Relaxed structures: Pnma CaTiO3(100) on F-43m ZnS(110)

1 cell of CaTiO3(100) on 2 of ZnS(110), with [001] along [001]; the film is strained by +0.1% and −0.3% in the plane and +0.1% along its normal. The learned potential PET-MAD placed the film on the substrate, for up to three pairs of terminations. DFT then relaxed up to 6 Å on each side of the interface, with the rest of the substrate held and the rest of the film rigid, and the same atoms of each slab alone.

The interface (14 Ca, 42 O, 20 S, 14 Ti and 20 Zn atoms), relaxed in r2SCAN+rVV10:
110
Lattice="0 5.3705 0 -7.595 0 0 0 0 50.4" pbc="T T F"
S -3.799 4.121 6.632
S -0.002 4.121 6.632
Zn -5.699 3.067 7.197
Zn -1.902 3.067 7.197
Zn -7.593 5.366 8.572
Zn -3.796 5.366 8.572
S -5.695 1.343 8.674
S -1.898 1.343 8.674
S -7.594 4.047 10.53
S -3.796 4.047 10.53
Zn -5.695 2.696 10.58
Zn -1.898 2.696 10.58
Zn -3.798 0 12.45
Zn 0 0 12.45
S -5.696 1.343 12.45
S -1.899 1.343 12.45
Zn -5.696 2.685 14.349
Zn -1.899 2.685 14.349
S -3.798 4.028 14.349
S 0 4.028 14.349
Zn -3.798 0 16.248
Zn 0 0 16.248
S -5.696 1.343 16.248
S -1.899 1.343 16.248
Zn -5.696 2.685 18.147
Zn -1.899 2.685 18.147
S -3.798 4.028 18.147
S 0 4.028 18.147
Zn -3.789 0.003 20.04
Zn -0.007 0.003 20.04
S -5.696 1.334 20.037
S -1.898 1.349 20.055
Zn -5.695 2.674 21.939
S -3.788 4.009 21.924
S -0.007 4.009 21.924
Zn -1.898 2.639 22.002
Zn -7.527 0.029 23.741
Zn -3.862 0.029 23.741
S -1.897 1.334 23.924
S -5.694 1.45 23.875
O -7.478 4.336 25.448
O -3.907 4.337 25.448
Ca -1.895 3.164 26.089
Ca -5.692 2.95 26.362
Ti -7.559 0.21 26.793
Ti -3.825 0.211 26.794
O -5.692 0.621 26.809
O -1.894 0.017 26.932
O -3.568 2.076 27.414
O -0.221 2.075 27.413
O -7.372 4.577 28.287
O -4.011 4.578 28.288
O -5.691 2.505 29.13
Ti -7.587 2.815 29.166
Ti -3.801 2.815 29.167
Ca -1.895 0.048 29.271
O -1.893 3.159 29.354
Ca -5.692 0.147 29.529
O -3.533 1.302 30.336
O -0.255 1.301 30.335
O -7.325 3.992 30.827
O -4.057 3.992 30.826
Ca -1.893 2.812 31.725
O -5.692 0.58 31.848
Ti -7.59 0.167 31.949
Ti -3.793 0.17 31.95
O -1.894 5.129 32.05
Ca -5.692 2.895 32.174
O -3.492 1.728 33.095
O -0.297 1.729 33.095
O -7.291 4.411 33.528
O -4.098 4.413 33.528
Ca -1.895 0.211 34.451
O -5.691 2.445 34.575
Ti -7.59 2.855 34.675
Ti -3.792 2.853 34.674
O -1.894 3.265 34.775
Ca -5.691 0.126 34.9
O -3.491 1.294 35.82
O -0.298 1.295 35.82
O -7.288 3.978 36.256
O -4.092 3.982 36.254
Ca -1.893 2.812 37.177
O -5.692 0.58 37.3
Ti -7.59 0.167 37.401
Ti -3.793 0.17 37.401
O -1.894 5.129 37.502
Ca -5.692 2.895 37.625
O -3.492 1.728 38.546
O -0.297 1.729 38.546
O -7.274 4.419 38.986
O -4.111 4.417 38.985
Ca -1.894 0.254 39.837
O -5.692 2.457 40.059
Ti -7.583 2.934 40.153
Ti -3.796 2.934 40.154
O -1.894 3.248 40.212
Ca -5.691 0.14 40.364
O -3.531 1.211 41.202
O -0.256 1.21 41.202
O -7.375 3.901 41.738
O -4.01 3.901 41.737
Ca -1.894 2.967 42.693
Ti -3.72 0.414 42.829
Ti -0.069 0.415 42.829
O -5.691 0.214 42.92
Ca -5.692 2.89 43.018
O -1.894 5.186 43.131
O -3.704 1.896 43.767
O -0.085 1.897 43.769

The strained slab of Pnma CaTiO3(100) alone (14 Ca, 42 O and 14 Ti atoms), relaxed in r2SCAN+rVV10:
70
Lattice="0 5.3705 0 -7.595 0 0 0 0 32" pbc="T T F"
O -7.486 3.825 6.906
O -3.895 3.826 6.906
O -5.69 0.547 7.545
Ca -1.893 2.865 7.674
O -1.893 0.082 7.786
Ti -7.508 5.301 7.848
Ti -3.872 5.301 7.848
Ca -5.69 2.76 8.001
O -3.571 1.809 8.928
O -0.215 1.808 8.928
O -7.311 4.494 9.47
O -4.069 4.494 9.47
Ca -1.893 0.208 10.288
O -5.69 2.461 10.473
Ti -3.784 2.774 10.525
Ti -0.001 2.773 10.525
O -1.892 3.26 10.597
Ca -5.69 0.087 10.843
O -3.469 1.289 11.677
O -0.316 1.288 11.677
O -7.291 3.982 12.136
O -4.089 3.982 12.136
Ca -1.891 2.79 13.046
O -5.69 0.558 13.169
Ti -7.589 0.146 13.27
Ti -3.791 0.148 13.27
O -1.892 5.107 13.371
Ca -5.69 2.874 13.494
O -3.49 1.706 14.415
O -0.295 1.707 14.415
O -7.289 4.389 14.849
O -4.096 4.392 14.848
Ca -1.893 0.19 15.772
O -5.689 2.424 15.895
Ti -7.588 2.833 15.996
Ti -3.79 2.832 15.995
O -1.892 3.243 16.095
Ca -5.689 0.104 16.22
O -3.489 1.272 17.141
O -0.296 1.273 17.141
O -7.286 3.956 17.576
O -4.09 3.96 17.574
Ca -1.891 2.79 18.497
O -5.69 0.558 18.62
Ti -7.589 0.146 18.722
Ti -3.791 0.148 18.722
O -1.892 5.107 18.823
Ca -5.69 2.874 18.946
O -3.49 1.706 19.867
O -0.295 1.707 19.867
O -7.272 4.397 20.307
O -4.109 4.396 20.305
Ca -1.892 0.233 21.158
O -5.69 2.436 21.379
Ti -7.581 2.912 21.474
Ti -3.794 2.912 21.474
O -1.892 3.226 21.532
Ca -5.689 0.119 21.684
O -3.53 1.19 22.523
O -0.254 1.189 22.523
O -7.373 3.879 23.058
O -4.008 3.88 23.057
Ca -1.892 2.945 24.013
Ti -3.718 0.393 24.149
O -5.689 0.192 24.241
Ti -0.067 0.393 24.15
Ca -5.69 2.869 24.338
O -1.892 5.165 24.452
O -3.702 1.875 25.088
O -0.083 1.875 25.09
